Relaxed surfaces of ZnTa2O6 (P42/mnm)

Miller indices refer to the conventional cell with roughly a = 4.7 Å, c = 9.2 Å. A slab's termination, or an adsorbate's site, needn't be the most stable one. Unless it was free, the lattice is the bulk crystal's, which may come from another functional.

A (110) slab (48 O, 16 Ta and 8 Zn atoms), relaxed in r2SCAN+rVV10:
72
Lattice="6.6804 0 0 0 9.1766 0 0 0 27.6474" pbc="T T F"
O 0 2.93 7.306
O 0 6.247 7.306
O 0 0 7.361
Zn 0 4.588 8.2
Ta 0 1.552 8.486
Ta 0 7.624 8.486
O 2.051 1.645 8.627
O 4.63 1.645 8.627
O 2.051 7.532 8.627
O 4.63 7.532 8.627
O 2.112 4.588 8.669
O 4.568 4.588 8.669
Zn 3.34 0 9.036
Ta 3.34 3.038 9.022
Ta 3.34 6.138 9.022
O 0 0 9.904
O 0 2.887 10.081
O 0 6.29 10.081
O 3.34 2.99 10.847
O 3.34 6.186 10.847
O 3.34 0 11.002
Zn 0 0 11.832
Ta 0 3.046 11.938
Ta 0 6.131 11.938
O 1.383 1.632 12.14
O 5.298 1.632 12.14
O 1.269 4.588 12.074
O 5.411 4.588 12.074
O 1.383 7.545 12.14
O 5.298 7.545 12.14
Ta 3.34 1.526 12.342
Ta 3.34 7.651 12.342
Zn 3.34 4.588 12.409
O 3.34 0 13.553
O 3.34 2.975 13.589
O 3.34 6.202 13.589
O 0 0 14.095
O 0 2.975 14.059
O 0 6.202 14.059
Zn 0 4.588 15.239
Ta 0 1.526 15.305
Ta 0 7.651 15.305
O 1.957 1.632 15.507
O 4.723 1.632 15.507
O 1.957 7.545 15.507
O 4.723 7.545 15.507
O 2.071 4.588 15.574
O 4.61 4.588 15.574
Ta 3.34 3.046 15.709
Ta 3.34 6.131 15.709
Zn 3.34 0 15.816
O 0 0 16.646
O 0 2.99 16.8
O 0 6.186 16.8
O 3.34 2.887 17.566
O 3.34 6.29 17.566
O 3.34 0 17.744
Zn 0 0 18.611
Ta 0 3.038 18.626
Ta 0 6.138 18.626
O 1.29 1.645 19.02
O 5.391 1.645 19.02
O 1.228 4.588 18.979
O 5.453 4.588 18.979
O 1.29 7.532 19.02
O 5.391 7.532 19.02
Ta 3.34 1.552 19.162
Ta 3.34 7.624 19.162
Zn 3.34 4.588 19.447
O 3.34 0 20.287
O 3.34 2.93 20.342
O 3.34 6.247 20.342

A (100) slab (36 O, 12 Ta and 6 Zn atoms), relaxed in r2SCAN+rVV10:
54
Lattice="4.7238 0 0 0 9.1766 0 0 0 28.6376" pbc="T T F"
O 1.655 2.852 7.36
O 1.655 6.325 7.36
O 1.702 0 7.479
Zn 1.493 4.588 7.906
Ta 2.276 1.537 8.5
Ta 2.276 7.639 8.5
O 3.49 0 9.172
O 3.624 2.779 9.205
O 3.624 6.398 9.205
O 1.106 1.591 9.934
O 0.899 4.588 9.867
O 1.106 7.586 9.934
Zn 4.621 0 10.792
Ta 4.666 3.059 10.755
Ta 4.666 6.117 10.755
O 3.74 4.588 11.594
O 3.706 1.638 11.717
O 3.706 7.538 11.717
O 1.349 2.978 12.188
O 1.349 6.199 12.188
O 1.394 0 12.263
Ta 2.301 1.544 13.132
Zn 2.292 4.588 13.15
Ta 2.301 7.632 13.132
O 3.232 0 14.001
O 3.303 2.97 14.082
O 3.303 6.206 14.082
O 0.941 1.618 14.556
O 0.87 4.588 14.637
O 0.941 7.559 14.556
Zn 4.654 0 15.488
Ta 4.663 3.044 15.505
Ta 4.663 6.133 15.505
O 3.711 1.611 16.45
O 3.756 4.588 16.375
O 3.711 7.566 16.45
O 1.344 2.95 16.921
O 1.344 6.226 16.921
O 1.378 0 17.043
Zn 2.259 4.588 17.845
Ta 2.304 1.529 17.882
Ta 2.304 7.648 17.882
O 3.468 2.998 18.703
O 3.468 6.179 18.703
O 3.261 0 18.771
O 1.262 1.809 19.433
O 1.262 7.367 19.433
O 1.128 4.588 19.466
Ta 4.638 3.051 20.138
Ta 4.638 6.126 20.138
Zn 3.855 0 20.731
O 4.064 4.588 21.159
O 4.017 1.736 21.277
O 4.017 7.44 21.277

A (103) slab (60 O, 20 Ta and 10 Zn atoms), relaxed in r2SCAN+rVV10:
90
Lattice="4.7238 0 0 0 16.883 0 0 0 26.842" pbc="T T F"
O 2.982 7.073 6.93
O 4.104 15.515 6.93
O 4.586 2.004 7.113
O 2.5 10.445 7.113
O 3.258 4.328 7.539
O 3.827 12.77 7.539
Zn 0.01 0.272 7.573
Zn 2.352 8.713 7.573
Ta 2.57 5.894 8.261
Ta 4.515 14.335 8.261
Ta 0.012 3.34 8.365
O 0.848 5.1 8.367
Ta 2.35 11.781 8.365
O 1.514 13.542 8.367
O 1.526 7.692 9.058
O 0.836 16.134 9.058
O 1.54 2.462 9.176
O 0.822 10.903 9.176
O 3.328 6.152 10.03
O 3.758 14.593 10.03
O 3.464 0.619 10.136
O 3.867 3.337 10.055
O 3.622 9.06 10.136
O 3.218 11.779 10.055
Ta 2.426 2.03 10.797
Ta 2.271 7.739 10.813
Ta 4.66 10.471 10.797
Ta 0.091 16.181 10.813
Zn 4.66 4.905 11.046
Zn 2.425 13.346 11.046
O 1.034 0.898 11.525
O 1.328 9.339 11.525
O 1.49 3.752 11.642
O 0.872 12.193 11.642
O 0.948 6.62 11.656
O 1.413 15.062 11.656
O 3.339 7.79 12.544
O 3.747 16.231 12.544
O 3.303 2.266 12.61
O 3.782 10.707 12.61
O 3.728 5.071 12.801
O 3.358 13.513 12.801
Zn 0 1.023 13.421
Ta 2.306 3.796 13.386
Zn 2.362 9.464 13.421
Ta 0.056 12.238 13.386
Ta 4.668 6.691 13.456
Ta 2.418 15.132 13.456
O 1.366 5.416 14.041
O 0.996 13.857 14.041
O 0.942 8.221 14.232
O 1.42 16.663 14.232
O 0.977 2.697 14.298
O 1.385 11.139 14.298
O 3.31 3.867 15.186
O 3.852 6.735 15.2
O 3.775 12.308 15.186
O 3.234 15.177 15.2
O 3.69 1.148 15.317
O 3.396 9.589 15.317
Zn 2.299 5.582 15.796
Zn 0.063 14.024 15.796
Ta 2.298 0.016 16.045
Ta 4.633 2.748 16.029
Ta 0.064 8.457 16.045
Ta 2.453 11.189 16.029
O 1.26 1.427 16.706
O 1.102 9.868 16.706
O 0.966 4.335 16.813
O 1.505 7.15 16.787
O 1.396 12.777 16.813
O 0.857 15.591 16.787
O 3.902 8.025 17.666
O 3.184 16.467 17.666
O 3.888 2.795 17.784
O 3.198 11.236 17.784
O 3.209 5.387 18.476
Ta 2.373 7.147 18.477
O 3.876 13.828 18.476
Ta 4.712 15.589 18.477
Ta 0.208 4.593 18.581
Ta 2.154 13.035 18.581
Zn 4.714 1.774 19.269
O 0.896 6.159 19.303
Zn 2.372 10.215 19.269
O 1.466 14.6 19.303
O 0.138 0.042 19.729
O 2.224 8.483 19.729
O 0.62 3.414 19.912
O 1.742 11.855 19.912

A (101) slab (36 O, 12 Ta and 6 Zn atoms), relaxed in r2SCAN+rVV10:
54
Lattice="4.7238 0 0 0 10.321 0 0 0 27.7313" pbc="T T F"
O 0.548 9.846 7.468
O 3.556 6.519 7.634
Zn 4.623 8.064 7.837
O 0.835 2.227 8.759
Ta 0.168 0.448 9.013
Ta 2.616 5.766 9.041
O 1.426 7.457 9.038
O 3.383 4.044 9.055
O 3.558 9.283 9.237
O 1.003 4.958 9.933
Ta 0.026 3.258 10.187
O 1.349 10.139 10.294
O 3.749 1.52 10.361
O 3.387 6.681 10.501
Ta 2.355 8.427 10.47
O 1.392 2.739 11.594
O 0.976 7.86 11.727
Zn 2.473 0.854 11.808
O 3.792 4.115 11.789
Zn 0.072 5.934 11.796
O 3.339 9.284 11.949
O 1.508 5.309 13.002
O 0.932 0.175 13.127
Ta 2.435 3.507 13.053
Ta 0.04 8.745 13.232
O 3.777 6.999 13.339
O 3.377 1.841 13.372
O 1.015 2.831 14.359
O 1.415 7.993 14.392
Ta 2.402 6.248 14.499
O 3.294 4.497 14.604
Ta 0.073 1.164 14.679
O 3.869 9.683 14.729
O 0.977 5.709 15.782
O 1.43 0.557 15.942
Zn 0.111 3.818 15.924
Zn 2.434 9.059 15.935
O 3.338 7.133 16.005
O 3.754 1.932 16.137
O 1.025 8.312 17.23
Ta 4.717 6.566 17.261
O 1.387 3.152 17.371
O 3.711 4.853 17.437
Ta 2.388 1.414 17.544
O 3.365 10.034 17.799
O 1.196 5.709 18.495
O 1.021 0.628 18.676
Ta 2.53 4.224 18.718
O 3.788 7.536 18.694
Ta 0.254 9.226 18.691
O 3.197 2.445 18.972
Zn 2.261 6.928 19.894
O 1.194 8.473 20.097
O 2.91 5.147 20.263
